Relaxed crystal structures

AgAsS (Pnma), relaxed in r2SCAN+rVV10:
{"group": "Pnma", "cell": {"a": 11.974, "b": 3.82, "c": 6.025}, "sites": [["Ag", "4c", 0.1647, 0.25, 0.0675], ["As", "4c", 0.0108, 0.25, 0.3644], ["S", "4c", 0.3424, 0.25, 0.2899]]}

AuAsSe (Pnma), relaxed in r2SCAN+rVV10:
{"group": "Pnma", "cell": {"a": 12.466, "b": 4.01, "c": 5.888}, "sites": [["Au", "4c", 0.1473, 0.25, 0.0816], ["As", "4c", 0.008, 0.25, 0.367], ["Se", "4c", 0.3329, 0.25, 0.3009]]}
